Relaxed point defects in AcP (Fm-3m)

Each is one defect in a periodic cell, named by the atoms that it adds and removes. Nearby atoms may have rearranged, and its site needn't be the most stable one. Unless it was free, the lattice is the bulk crystal's, which may come from another functional.

One P vacancy (Ac27P26, charge +3), loosely relaxed in r2SCAN:
53
Lattice="9.4713 0 -9.4713 0 9.4713 -9.4713 9.4713 9.4713 0" pbc="T T T"
P 9.521 9.516 -15.791
P 15.738 15.735 -15.794
Ac 18.924 15.802 -15.791
Ac 15.806 18.921 -15.791
P 12.627 9.515 -12.681
P 9.513 12.625 -12.676
P 15.739 12.625 -12.682
P 12.628 15.736 -12.681
Ac 6.32 6.315 -12.63
P 9.483 6.302 -12.644
Ac 12.63 6.332 -12.616
P 6.302 9.478 -12.648
Ac 9.468 9.465 -12.63
Ac 6.336 12.625 -12.613
Ac 18.924 12.626 -12.615
Ac 12.63 18.921 -12.615
Ac 12.631 12.626 -12.446
P 6.305 6.302 -9.468
Ac 9.467 6.316 -9.481
Ac 12.629 9.45 -9.497
Ac 6.319 9.465 -9.483
P 9.485 9.48 -9.465
P 15.777 9.478 -9.468
Ac 9.452 12.626 -9.499
P 12.636 12.627 -9.471
Ac 15.806 12.626 -9.497
P 9.486 15.773 -9.465
Ac 12.63 15.802 -9.497
P 9.52 3.155 -9.432
P 12.631 6.264 -9.431
P 3.16 9.515 -9.431
P 6.275 12.625 -9.438
P 6.307 3.154 -6.327
Ac 9.281 3.154 -6.321
P 3.157 6.304 -6.322
Ac 6.335 6.331 -6.32
P 9.52 6.264 -6.319
Ac 12.629 6.502 -6.32
Ac 3.158 9.279 -6.321
Ac 9.454 9.449 -6.32
P 6.268 9.517 -6.323
P 12.631 9.476 -6.32
Ac 6.506 12.627 -6.319
P 9.481 12.626 -6.316
Ac 12.629 12.625 -6.32
P 3.153 3.155 -3.169
P 6.302 6.3 -3.177
Ac 9.468 6.314 -3.159
Ac 6.319 9.464 -3.158
P 9.482 9.477 -3.173
Ac 3.157 3.153 -0.194
Ac 6.321 6.315 -0.01
Ac 9.468 9.465 -0.01

One P vacancy (Ac27P26, charge +2, atomic moments summing to 0.2 μB), loosely relaxed in r2SCAN:
53
Lattice="9.4713 0 -9.4713 0 9.4713 -9.4713 9.4713 9.4713 0" pbc="T T T"
P 9.499 9.497 -15.793
P 15.76 15.755 -15.791
Ac 18.938 15.791 -15.791
Ac 15.792 18.932 -15.791
P 12.63 9.497 -12.661
P 9.498 12.626 -12.66
P 15.761 12.626 -12.661
P 12.631 15.756 -12.66
Ac 6.321 6.318 -12.63
P 9.478 6.304 -12.64
Ac 12.631 6.321 -12.629
P 6.307 9.473 -12.642
Ac 9.471 9.469 -12.633
Ac 6.326 12.626 -12.623
Ac 18.938 12.626 -12.628
Ac 12.63 18.932 -12.629
Ac 12.638 12.627 -12.536
P 9.498 3.154 -9.452
P 6.31 6.304 -9.472
Ac 9.468 6.318 -9.481
P 12.629 6.283 -9.452
P 3.157 9.496 -9.452
Ac 6.317 9.469 -9.479
P 9.48 9.473 -9.471
Ac 12.629 9.46 -9.484
P 15.781 9.476 -9.472
P 6.29 12.626 -9.452
Ac 9.461 12.625 -9.489
P 12.623 12.625 -9.495
Ac 15.793 12.626 -9.484
P 9.481 15.778 -9.47
Ac 12.63 15.792 -9.484
P 6.331 3.155 -6.314
Ac 9.371 3.154 -6.328
P 3.159 6.322 -6.32
Ac 6.322 6.321 -6.32
P 9.499 6.283 -6.322
Ac 12.63 6.424 -6.319
Ac 3.158 9.356 -6.322
P 6.289 9.497 -6.32
Ac 9.467 9.46 -6.321
P 12.629 9.457 -6.322
Ac 6.417 12.627 -6.312
P 9.457 12.625 -6.327
Ac 12.63 12.625 -6.321
P 6.308 6.306 -3.171
Ac 9.471 6.311 -3.162
Ac 6.319 9.462 -3.16
P 9.478 9.476 -3.169
P 3.165 3.155 -3.146
Ac 3.15 3.153 -0.104
Ac 6.317 6.311 -0.008
Ac 9.468 9.462 -0.011

One Ac vacancy (Ac26P27, charge -3), relaxed in r2SCAN:
53
Lattice="9.4713 0 -9.4713 0 9.4713 -9.4713 9.4713 9.4713 0" pbc="T T T"
P 12.634 12.633 -15.784
P 15.783 15.78 -15.783
P 9.479 9.471 -15.629
Ac 6.325 6.32 -12.621
P 9.471 6.3 -12.646
Ac 12.621 6.323 -12.623
P 6.3 9.47 -12.647
Ac 9.472 9.471 -12.624
P 12.643 9.47 -12.644
Ac 6.324 12.621 -12.621
P 9.47 12.641 -12.646
Ac 12.621 12.618 -12.624
P 15.782 12.633 -12.636
P 12.635 15.781 -12.635
P 9.472 3.319 -9.474
P 6.3 6.3 -9.475
Ac 9.472 6.322 -9.474
P 12.645 6.3 -9.472
P 3.318 9.471 -9.468
Ac 6.322 9.471 -9.474
P 9.472 9.47 -9.474
Ac 12.622 9.47 -9.474
P 15.628 9.47 -9.48
P 6.3 12.641 -9.476
Ac 9.472 12.619 -9.474
P 12.644 12.641 -9.472
Ac 15.842 12.57 -9.474
P 9.472 15.621 -9.474
Ac 12.573 15.842 -9.474
Ac 9.471 3.099 -6.373
Ac 3.099 9.47 -6.374
Ac 15.838 9.47 -6.369
Ac 9.471 15.841 -6.372
P 6.311 3.161 -6.313
P 3.163 6.308 -6.312
Ac 6.322 6.323 -6.324
P 9.475 6.3 -6.301
Ac 12.619 6.32 -6.327
P 6.304 9.471 -6.304
Ac 9.471 9.47 -6.324
P 12.646 9.471 -6.3
Ac 6.322 12.618 -6.325
P 9.474 12.641 -6.301
Ac 12.619 12.621 -6.327
P 9.466 9.47 -3.318
P 3.163 3.161 -3.164
P 6.311 6.308 -3.164
Ac 9.472 6.371 -3.103
Ac 6.372 9.471 -3.103
Ac 12.577 9.47 -3.108
Ac 9.472 12.571 -3.104
Ac 3.101 3.098 -0.003
Ac 6.372 6.372 -0.002

One interstitial P atom (Ac27P28, charge +1), loosely relaxed in r2SCAN:
55
Lattice="9.4713 0 -9.4713 0 9.4713 -9.4713 9.4713 9.4713 0" pbc="T T T"
P 12.824 12.679 -15.972
Ac 9.513 6.351 -15.776
Ac 6.335 9.464 -15.755
P 9.529 9.492 -15.778
P 15.831 15.819 -15.729
Ac 16.065 12.734 -15.499
Ac 12.629 6.353 -12.66
P 12.632 9.495 -12.679
P 12.633 15.737 -12.677
Ac 9.47 3.163 -12.618
P 9.472 6.31 -12.618
Ac 6.315 6.351 -12.575
P 6.312 9.493 -12.56
Ac 9.473 9.486 -12.618
P 9.475 12.635 -12.618
Ac 12.651 12.618 -12.601
Ac 9.473 15.785 -12.619
Ac 12.616 18.915 -12.641
P 15.781 12.637 -12.505
Ac 12.361 3.243 -9.726
P 3.022 9.347 -9.594
P 9.358 3.165 -9.456
P 12.586 6.338 -9.504
Ac 9.432 6.351 -9.461
P 9.412 9.493 -9.46
Ac 12.608 9.466 -9.486
P 12.582 12.609 -9.506
P 9.414 15.74 -9.46
Ac 12.603 15.781 -9.492
Ac 6.277 3.153 -9.43
P 6.286 6.314 -9.431
Ac 15.757 6.37 -9.429
Ac 6.247 9.424 -9.393
P 15.748 9.465 -9.425
Ac 9.493 12.62 -9.442
P 6.121 12.677 -9.26
P 4.75 11.641 -7.868
Ac 3.223 9.426 -6.375
P 6.361 3.142 -6.261
Ac 9.453 3.145 -6.323
Ac 3.192 3.153 -6.341
P 3.187 6.315 -6.334
Ac 6.34 6.313 -6.277
P 9.531 6.268 -6.305
Ac 12.661 6.371 -6.335
Ac 9.492 9.449 -6.293
P 12.666 9.465 -6.345
P 9.589 12.637 -6.309
P 6.448 9.349 -6.176
P 3.163 3.164 -3.257
Ac 6.299 3.146 -3.168
P 6.314 6.269 -3.088
Ac 6.326 9.45 -3.129
P 9.471 9.503 -3.147
Ac 9.451 9.448 -0.004

One interstitial P atom (Ac27P28, charge +3), loosely relaxed in r2SCAN:
55
Lattice="9.4713 0 -9.4713 0 9.4713 -9.4713 9.4713 9.4713 0" pbc="T T T"
P 15.934 15.911 -15.934
P 9.549 9.542 -15.786
P 12.746 12.734 -15.395
P 13.934 13.96 -13.93
P 9.494 6.288 -12.654
Ac 6.457 6.447 -12.686
P 6.283 9.491 -12.66
P 15.397 12.733 -12.743
P 12.717 15.407 -12.718
P 12.618 9.324 -12.615
Ac 9.427 9.423 -12.638
P 9.321 12.615 -12.615
Ac 12.26 12.266 -12.264
P 9.484 3.176 -9.483
P 6.331 6.329 -9.537
Ac 9.48 6.323 -9.481
P 12.656 6.29 -9.496
P 3.175 9.479 -9.473
Ac 6.324 9.481 -9.481
P 9.5 9.495 -9.498
P 15.789 9.541 -9.547
P 6.292 12.652 -9.508
P 9.542 15.792 -9.541
Ac 6.288 3.19 -9.426
Ac 3.193 6.29 -9.431
Ac 12.637 9.424 -9.428
Ac 9.424 12.637 -9.427
P 12.617 12.615 -9.323
Ac 12.683 6.445 -6.458
Ac 6.45 12.687 -6.451
Ac 6.357 0.037 -6.36
Ac 0.045 6.357 -6.361
Ac 6.358 6.359 -6.361
Ac 3.172 3.17 -6.275
P 6.34 3.201 -6.34
Ac 9.422 3.189 -6.291
P 3.209 6.33 -6.331
P 9.54 6.328 -6.328
Ac 3.19 9.429 -6.296
P 6.337 9.535 -6.335
Ac 9.479 9.481 -6.325
P 12.66 9.492 -6.284
P 9.508 12.651 -6.29
Ac 3.166 0.01 -3.167
Ac 0.028 3.162 -3.169
Ac 6.273 3.171 -3.174
Ac 3.172 6.27 -3.174
P 6.329 6.33 -3.209
Ac 9.429 6.293 -3.193
Ac 6.298 9.432 -3.192
P 9.474 9.478 -3.173
P 3.101 3.098 -3.102
Ac 0.01 0.012 -0.012
Ac 3.168 3.163 -0.029
Ac 6.359 6.357 -0.047

One interstitial P atom (Ac27P28, charge -1), loosely relaxed in r2SCAN:
55
Lattice="9.4713 0 -9.4713 0 9.4713 -9.4713 9.4713 9.4713 0" pbc="T T T"
P 14.008 12.288 -17.149
Ac 6.329 9.439 -15.765
P 9.491 9.458 -15.79
Ac 12.693 15.668 -15.841
P 15.848 15.787 -15.727
P 12.425 12.603 -15.581
Ac 12.633 18.891 -12.668
Ac 9.471 3.148 -12.617
Ac 6.316 6.346 -12.571
P 9.484 6.287 -12.625
Ac 15.79 9.432 -12.579
P 6.314 9.46 -12.597
Ac 9.469 9.483 -12.624
P 12.642 9.459 -12.641
Ac 6.32 12.616 -12.624
P 9.493 12.622 -12.629
Ac 12.633 12.611 -12.56
Ac 9.473 15.76 -12.626
P 12.643 15.76 -12.645
P 15.793 12.626 -12.494
P 3.055 9.415 -9.574
P 6.459 12.606 -9.603
P 9.345 3.153 -9.466
Ac 3.154 6.326 -9.472
Ac 9.425 6.343 -9.458
P 12.582 6.312 -9.523
Ac 12.622 9.44 -9.472
P 9.453 9.458 -9.467
Ac 9.474 12.615 -9.456
P 12.627 12.609 -9.472
P 9.46 15.77 -9.464
Ac 9.436 18.902 -9.465
P 6.301 6.348 -9.444
P 15.772 9.417 -9.443
Ac 6.234 9.591 -9.381
Ac 15.75 12.617 -9.429
Ac 6.278 15.676 -9.424
Ac 3.24 9.574 -6.391
P 6.323 3.136 -6.305
Ac 9.408 3.14 -6.303
P 3.185 6.336 -6.328
Ac 6.33 6.322 -6.296
P 9.503 6.291 -6.316
Ac 0.059 6.351 -6.315
Ac 9.526 9.422 -6.313
P 12.655 9.405 -6.327
P 9.62 12.616 -6.334
Ac 12.667 12.613 -6.344
P 6.428 9.415 -6.206
Ac 6.647 12.663 -6.017
P 3.191 3.146 -3.293
Ac 3.169 6.349 -3.205
P 9.48 9.484 -3.156
P 6.315 6.299 -3.129
Ac 2.87 3.181 -0.316

One interstitial P atom (Ac27P28, charge +2, atomic moments summing to 0.5 μB), loosely relaxed in r2SCAN:
55
Lattice="9.4713 0 -9.4713 0 9.4713 -9.4713 9.4713 9.4713 0" pbc="T T T"
P 12.84 12.647 -15.99
Ac 9.514 6.353 -15.773
Ac 6.333 9.472 -15.757
P 9.515 9.495 -15.779
P 15.82 15.816 -15.742
Ac 16.08 12.748 -15.485
Ac 12.628 6.348 -12.658
P 12.634 9.493 -12.666
P 12.634 15.744 -12.668
Ac 9.476 3.161 -12.615
P 9.473 6.303 -12.617
Ac 6.318 6.353 -12.576
P 6.311 9.496 -12.576
Ac 9.472 9.478 -12.618
Ac 15.795 9.452 -12.58
P 9.472 12.632 -12.619
Ac 12.646 12.623 -12.594
Ac 9.472 15.785 -12.618
P 15.781 12.638 -12.506
Ac 12.344 3.256 -9.746
P 3.051 9.388 -9.566
P 9.363 3.166 -9.455
Ac 9.433 6.349 -9.462
P 12.596 6.333 -9.494
P 9.425 9.493 -9.458
Ac 12.61 9.467 -9.481
Ac 18.906 9.454 -9.471
P 12.585 12.612 -9.505
P 9.423 15.744 -9.458
Ac 12.604 15.781 -9.488
Ac 6.277 3.154 -9.42
P 6.287 6.304 -9.432
Ac 15.757 6.382 -9.433
Ac 6.282 9.394 -9.435
P 15.753 9.467 -9.43
Ac 9.499 12.624 -9.445
P 6.107 12.646 -9.247
P 4.747 11.586 -7.873
P 6.361 3.147 -6.259
Ac 3.2 3.153 -6.343
Ac 9.446 3.152 -6.322
P 3.188 6.304 -6.332
Ac 6.34 6.311 -6.28
P 9.521 6.275 -6.305
Ac 12.659 6.382 -6.334
Ac 3.182 9.395 -6.34
Ac 9.511 9.453 -6.297
P 12.66 9.467 -6.337
P 9.586 12.638 -6.31
P 6.415 9.4 -6.207
P 3.166 3.165 -3.256
Ac 6.298 3.152 -3.172
Ac 12.62 9.453 -3.183
P 6.313 6.275 -3.1
P 9.471 9.496 -3.148

P in place of one Ac atom (Ac26P28, charge +2), loosely relaxed in r2SCAN:
54
Lattice="9.4713 0 -9.4713 0 9.4713 -9.4713 9.4713 9.4713 0" pbc="T T T"
P 10.267 10.352 -18.137
P 9.547 9.586 -16.291
P 12.647 12.638 -15.774
Ac 12.645 15.795 -15.778
P 15.818 15.812 -15.807
Ac 9.483 12.735 -15.67
P 9.467 6.285 -12.673
P 6.288 9.459 -12.663
P 12.572 9.469 -12.669
P 9.477 12.57 -12.656
Ac 9.448 9.437 -12.606
Ac 12.642 12.63 -12.621
P 15.819 12.609 -12.603
P 12.617 15.811 -12.603
Ac 15.781 15.773 -12.643
P 9.386 9.38 -9.565
P 6.276 6.285 -9.485
Ac 9.457 6.3 -9.496
P 12.568 6.289 -9.474
Ac 6.351 9.435 -9.506
Ac 12.612 9.454 -9.486
P 15.59 9.464 -9.486
Ac 15.731 12.526 -9.466
P 6.292 12.564 -9.474
Ac 9.469 12.596 -9.485
P 12.617 12.617 -9.466
Ac 3.277 12.727 -9.466
P 9.479 15.59 -9.468
Ac 12.549 15.71 -9.467
Ac 6.399 15.851 -9.487
P 9.568 2.774 -9.374
P 2.622 9.574 -9.406
P 9.476 6.297 -6.382
P 6.286 9.47 -6.384
Ac 15.722 9.478 -6.41
Ac 9.483 15.71 -6.402
P 6.334 3.144 -6.327
Ac 3.168 3.158 -6.31
P 3.147 6.332 -6.331
Ac 6.306 6.307 -6.32
Ac 9.468 9.456 -6.337
P 12.62 9.478 -6.332
Ac 6.329 12.631 -6.31
P 9.484 12.62 -6.333
Ac 3.254 9.479 -6.231
P 9.466 9.469 -3.364
Ac 6.31 3.154 -3.167
Ac 3.159 6.306 -3.172
P 6.319 6.307 -3.161
Ac 12.539 9.478 -3.229
Ac 9.483 12.525 -3.221
P 3.152 3.143 -3.142
Ac 9.465 6.387 -3.077
Ac 6.383 9.457 -3.098

P in place of one Ac atom (Ac26P28, charge -2), loosely relaxed in r2SCAN:
54
Lattice="9.4713 0 -9.4713 0 9.4713 -9.4713 9.4713 9.4713 0" pbc="T T T"
Ac 9.438 6.417 -15.773
Ac 6.392 9.45 -15.758
Ac 12.57 9.479 -15.841
P 12.626 12.64 -15.782
P 15.762 15.768 -15.778
P 9.483 9.49 -15.589
Ac 9.475 3.116 -12.574
P 9.454 6.306 -12.634
Ac 12.595 6.315 -12.638
P 6.32 9.445 -12.612
Ac 3.127 9.475 -12.583
Ac 9.5 9.5 -12.61
P 12.693 9.479 -12.605
Ac 6.312 12.601 -12.633
Ac 12.626 12.627 -12.626
P 15.789 12.593 -12.608
P 9.479 12.677 -12.609
P 12.605 15.784 -12.614
Ac 15.777 15.772 -12.619
Ac 6.404 3.119 -9.47
Ac 12.538 3.073 -9.472
P 9.46 3.317 -9.462
P 6.272 6.276 -9.475
Ac 9.454 6.332 -9.466
P 12.593 6.312 -9.473
Ac 3.121 6.42 -9.481
P 3.332 9.471 -9.452
Ac 6.327 9.462 -9.459
Ac 12.67 9.474 -9.478
P 6.313 12.596 -9.459
Ac 9.452 12.688 -9.471
P 12.648 12.66 -9.467
P 9.307 15.905 -9.47
P 15.886 9.313 -9.413
P 9.546 9.522 -9.446
Ac 9.466 3.105 -6.368
P 6.313 3.143 -6.32
P 3.13 6.329 -6.331
Ac 6.298 6.307 -6.334
P 9.45 6.323 -6.299
Ac 12.599 6.323 -6.314
P 6.32 9.464 -6.278
Ac 9.472 9.496 -6.329
P 12.683 9.484 -6.319
Ac 6.307 12.61 -6.304
Ac 12.614 12.627 -6.322
P 9.465 12.693 -6.321
P 9.555 9.504 -3.323
P 6.234 6.228 -3.224
P 3.162 3.163 -3.149
Ac 9.391 6.412 -3.138
Ac 6.423 9.379 -3.113
P 8.525 8.546 -0.637
Ac 6.236 6.252 -0.048

P in place of one Ac atom (Ac26P28, charge +1, atomic moments summing to 0.5 μB), loosely relaxed in r2SCAN:
54
Lattice="9.4713 0 -9.4713 0 9.4713 -9.4713 9.4713 9.4713 0" pbc="T T T"
P 10.127 10.183 -18.291
P 9.562 9.589 -16.236
P 12.653 12.643 -15.768
P 15.812 15.807 -15.798
Ac 12.697 9.488 -15.726
Ac 9.49 12.705 -15.704
P 9.467 6.29 -12.672
P 6.292 9.461 -12.659
P 12.581 9.47 -12.658
P 9.478 12.58 -12.652
Ac 9.462 9.451 -12.614
Ac 6.318 12.621 -12.633
Ac 12.639 12.632 -12.619
P 15.814 12.617 -12.607
Ac 9.466 15.846 -12.559
P 12.623 15.807 -12.609
Ac 15.787 15.781 -12.634
P 9.385 9.386 -9.565
P 6.277 6.289 -9.482
Ac 9.467 6.294 -9.485
P 12.577 6.299 -9.475
Ac 6.339 9.45 -9.49
Ac 12.61 9.457 -9.483
P 15.591 9.469 -9.481
Ac 15.748 12.528 -9.467
P 6.298 12.58 -9.473
Ac 9.472 12.595 -9.479
P 12.621 12.621 -9.465
Ac 3.247 12.704 -9.46
P 9.469 15.593 -9.479
Ac 12.541 15.735 -9.469
Ac 6.392 15.847 -9.483
P 9.584 2.802 -9.365
P 2.71 9.588 -9.388
P 9.475 6.301 -6.372
P 6.293 9.47 -6.369
Ac 15.743 9.478 -6.41
Ac 9.48 15.733 -6.411
P 6.331 3.149 -6.324
Ac 3.162 3.157 -6.316
P 3.151 6.329 -6.328
Ac 6.31 6.31 -6.32
Ac 12.638 6.326 -6.311
Ac 9.468 9.457 -6.341
P 12.624 9.478 -6.326
Ac 6.331 12.631 -6.312
P 9.485 12.622 -6.328
P 9.469 9.469 -3.359
Ac 3.158 6.31 -3.168
P 6.316 6.308 -3.162
Ac 12.54 9.478 -3.205
Ac 9.483 12.527 -3.202
P 3.155 3.149 -3.147
Ac 6.38 9.461 -3.099

Ac in place of one P atom (Ac28P26, charge +2), loosely relaxed in r2SCAN:
54
Lattice="9.4713 0 -9.4713 0 9.4713 -9.4713 9.4713 9.4713 0" pbc="T T T"
P 9.504 9.526 -15.823
P 15.788 15.778 -15.808
Ac 11.338 11.323 -14.504
P 9.51 6.31 -12.676
P 6.316 9.495 -12.668
P 12.663 9.526 -12.68
P 9.541 12.648 -12.71
Ac 6.355 6.357 -12.648
P 15.859 12.663 -12.637
P 12.661 15.842 -12.646
Ac 9.368 9.368 -12.541
Ac 12.927 12.895 -12.206
P 9.463 3.192 -9.558
P 3.194 9.461 -9.568
P 6.311 6.305 -9.474
P 12.642 6.308 -9.485
Ac 9.482 6.359 -9.526
Ac 6.358 9.486 -9.526
P 9.495 9.493 -9.489
Ac 12.642 9.467 -9.469
P 15.797 9.495 -9.497
P 6.3 12.638 -9.468
Ac 15.808 12.639 -9.508
Ac 9.465 12.653 -9.476
P 9.487 15.805 -9.498
Ac 12.624 15.797 -9.508
P 12.631 12.632 -9.363
Ac 9.047 3.419 -6.627
Ac 3.422 9.065 -6.598
P 9.487 6.365 -6.357
P 12.647 9.436 -6.351
P 6.388 9.465 -6.365
P 9.417 12.639 -6.354
Ac 9.474 15.787 -6.352
P 6.196 3.163 -6.333
P 3.175 6.202 -6.343
Ac 6.338 6.324 -6.314
Ac 12.643 6.398 -6.334
Ac 9.494 9.501 -6.342
Ac 15.776 9.469 -6.339
Ac 6.351 12.64 -6.314
Ac 12.577 12.585 -6.268
Ac 3.17 0.027 -3.191
Ac 6.309 3.182 -3.164
Ac 3.184 6.312 -3.169
P 6.335 6.336 -3.184
Ac 9.494 6.341 -3.193
Ac 6.356 9.49 -3.201
P 9.5 9.475 -3.2
Ac 9.499 12.633 -3.197
P 3.185 3.17 -3.106
Ac 0.033 0.02 -0.049
Ac 3.145 3.161 -0.036
Ac 6.335 6.326 -0.032

Ac in place of one P atom (Ac28P26, charge +4), relaxed in r2SCAN:
54
Lattice="9.4713 0 -9.4713 0 9.4713 -9.4713 9.4713 9.4713 0" pbc="T T T"
Ac 15.841 15.834 -18.913
Ac 11.328 11.316 -17.088
Ac 9.469 6.322 -15.756
Ac 6.31 9.469 -15.751
P 15.794 15.786 -15.762
P 9.56 9.572 -15.731
Ac 9.471 3.193 -12.63
Ac 6.35 6.35 -12.595
P 9.515 6.339 -12.605
Ac 12.652 6.346 -12.598
Ac 3.195 9.469 -12.635
P 6.343 9.506 -12.603
Ac 9.507 9.504 -12.566
P 12.68 9.482 -12.558
Ac 15.843 9.493 -12.575
Ac 6.349 12.647 -12.598
P 15.79 12.649 -12.628
P 9.483 12.671 -12.567
Ac 12.661 12.653 -12.564
Ac 9.505 15.834 -12.577
P 12.656 15.786 -12.625
Ac 6.314 3.193 -9.475
Ac 3.191 6.321 -9.477
P 6.38 12.671 -9.463
P 12.656 12.661 -9.506
P 9.556 3.202 -9.39
P 6.342 6.339 -9.431
Ac 9.506 6.373 -9.441
P 12.667 6.366 -9.441
Ac 6.382 9.504 -9.44
P 9.507 9.507 -9.44
Ac 12.648 9.512 -9.437
P 15.794 9.512 -9.43
P 3.216 9.572 -9.383
Ac 9.513 12.647 -9.434
P 9.517 15.804 -9.43
Ac 12.579 12.591 -6.366
P 6.187 3.173 -6.287
P 3.181 6.201 -6.294
Ac 6.349 6.346 -6.293
P 9.505 6.365 -6.279
Ac 12.656 6.396 -6.291
P 12.665 9.442 -6.281
P 6.389 9.483 -6.266
Ac 9.511 9.513 -6.298
Ac 6.385 12.654 -6.285
P 9.441 12.661 -6.29
Ac 9.021 3.432 -6.039
Ac 3.452 9.043 -6.025
P 3.188 3.173 -3.286
P 9.517 9.511 -3.152
P 6.33 6.332 -3.144
Ac 3.437 3.432 -0.45
Ac 9.352 9.375 -0.12

Ac in place of one P atom (Ac28P26, charge +6), relaxed in r2SCAN:
54
Lattice="9.4713 0 -9.4713 0 9.4713 -9.4713 9.4713 9.4713 0" pbc="T T T"
Ac 15.83 15.829 -18.917
Ac 11.671 11.682 -16.755
Ac 9.461 6.313 -15.76
Ac 6.311 9.459 -15.761
P 9.734 9.734 -15.767
P 15.785 15.78 -15.762
Ac 9.46 3.184 -12.636
Ac 6.348 6.349 -12.596
P 9.518 6.331 -12.608
Ac 12.644 6.337 -12.604
Ac 3.184 9.459 -12.633
P 6.331 9.512 -12.614
Ac 9.507 9.509 -12.587
P 12.663 9.516 -12.636
Ac 15.828 9.501 -12.589
Ac 6.339 12.642 -12.61
P 9.5 12.663 -12.63
P 15.772 12.653 -12.644
Ac 9.499 15.829 -12.588
P 12.652 15.779 -12.634
Ac 12.651 12.655 -12.447
Ac 6.308 3.184 -9.489
Ac 3.185 6.314 -9.486
Ac 12.648 9.468 -9.476
Ac 9.477 12.647 -9.469
P 12.665 12.655 -9.516
P 6.338 6.331 -9.425
P 12.669 6.299 -9.415
Ac 9.508 6.355 -9.437
Ac 6.359 9.508 -9.439
P 9.517 9.51 -9.431
P 15.822 9.523 -9.42
P 6.316 12.662 -9.442
P 9.533 15.815 -9.413
P 9.729 3.164 -9.221
P 3.179 9.731 -9.219
Ac 12.532 12.531 -6.415
P 6.077 3.158 -6.316
P 3.166 6.083 -6.309
Ac 6.343 6.336 -6.3
P 9.531 6.299 -6.277
Ac 12.661 6.494 -6.286
P 12.659 9.429 -6.289
P 6.308 9.519 -6.282
Ac 9.472 9.469 -6.298
Ac 6.502 12.656 -6.295
P 9.432 12.655 -6.28
Ac 8.854 3.355 -6.112
Ac 3.362 8.861 -6.111
P 3.157 3.159 -3.4
P 6.315 6.321 -3.155
P 9.524 9.522 -3.124
Ac 3.365 3.359 -0.624
Ac 9.435 9.438 -0.038

Ac in place of one P atom (Ac28P26, charge -2), relaxed in r2SCAN:
54
Lattice="9.4713 0 -9.4713 0 9.4713 -9.4713 9.4713 9.4713 0" pbc="T T T"
Ac 9.48 9.482 -18.938
Ac 15.776 15.772 -18.93
Ac 6.327 9.468 -15.782
P 9.464 9.46 -15.801
Ac 12.627 12.619 -15.782
P 15.801 15.809 -15.789
Ac 18.923 15.797 -15.79
Ac 15.764 9.489 -12.653
Ac 15.766 15.77 -12.652
P 9.476 6.309 -12.633
Ac 12.637 6.32 -12.618
P 12.629 9.445 -12.616
Ac 3.164 9.466 -12.619
P 6.311 9.463 -12.637
Ac 9.49 9.489 -12.643
Ac 6.337 12.63 -12.608
P 9.44 12.63 -12.601
P 15.865 12.63 -12.552
Ac 18.908 12.629 -12.638
Ac 9.49 15.771 -12.643
P 12.63 15.812 -12.614
Ac 12.632 12.63 -12.415
P 6.315 6.308 -9.47
Ac 9.48 6.307 -9.466
P 12.618 6.332 -9.489
P 3.146 9.456 -9.487
Ac 6.305 9.487 -9.458
P 9.478 9.474 -9.47
Ac 12.626 9.459 -9.497
P 15.786 9.479 -9.47
P 6.348 12.629 -9.504
Ac 9.456 12.629 -9.494
Ac 15.778 12.628 -9.511
P 9.479 15.785 -9.468
Ac 12.627 15.797 -9.497
P 9.501 3.158 -9.444
P 12.645 12.628 -9.422
P 6.28 3.161 -6.275
Ac 9.227 3.157 -6.323
P 3.156 6.244 -6.32
Ac 6.326 6.32 -6.31
P 9.46 6.326 -6.328
Ac 12.635 6.585 -6.312
Ac 3.167 9.191 -6.31
P 6.329 9.449 -6.319
Ac 9.452 9.459 -6.32
P 12.625 9.538 -6.322
Ac 6.534 12.63 -6.313
P 9.524 12.627 -6.302
Ac 12.612 12.628 -6.331
P 3.199 3.16 -3.187
P 6.313 6.326 -3.164
P 9.476 9.479 -3.161
Ac 3.153 3.158 -0.233

Ac in place of one P atom (Ac28P26, charge +5, atomic moments summing to 0.2 μB), relaxed in r2SCAN:
54
Lattice="9.4713 0 -9.4713 0 9.4713 -9.4713 9.4713 9.4713 0" pbc="T T T"
Ac 15.837 15.833 -18.913
Ac 11.519 11.516 -16.9
Ac 9.462 6.317 -15.756
Ac 6.31 9.463 -15.755
P 15.795 15.791 -15.763
P 9.652 9.654 -15.747
Ac 9.463 3.19 -12.635
P 9.517 6.336 -12.606
Ac 12.646 6.342 -12.602
Ac 6.35 6.351 -12.595
Ac 3.191 9.463 -12.635
P 6.338 9.51 -12.607
Ac 9.506 9.507 -12.575
P 12.671 9.496 -12.597
Ac 15.839 9.499 -12.579
Ac 6.343 12.645 -12.606
P 9.491 12.665 -12.601
P 15.792 12.652 -12.626
Ac 9.505 15.832 -12.582
P 12.655 15.791 -12.623
Ac 12.662 12.657 -12.525
Ac 6.309 3.19 -9.484
Ac 3.19 6.316 -9.484
Ac 12.649 9.491 -9.455
P 6.345 12.665 -9.456
P 12.663 12.661 -9.519
P 6.341 6.336 -9.429
P 12.669 6.333 -9.434
Ac 9.505 6.366 -9.44
Ac 6.372 9.506 -9.44
P 9.514 9.511 -9.433
P 15.816 9.516 -9.427
Ac 9.497 12.65 -9.449
P 9.522 15.815 -9.424
P 9.648 3.191 -9.298
P 3.198 9.653 -9.295
Ac 12.545 12.551 -6.401
P 6.119 3.167 -6.301
P 3.17 6.13 -6.306
Ac 6.345 6.34 -6.299
P 9.514 6.332 -6.277
Ac 12.661 6.424 -6.285
P 12.662 9.427 -6.284
P 6.35 9.496 -6.275
Ac 9.492 9.492 -6.297
Ac 6.423 12.657 -6.284
P 9.428 12.661 -6.283
Ac 8.908 3.4 -6.073
Ac 3.418 8.919 -6.058
P 3.175 3.167 -3.355
P 6.321 6.327 -3.153
P 9.519 9.515 -3.13
Ac 3.402 3.401 -0.565
Ac 9.403 9.41 -0.07
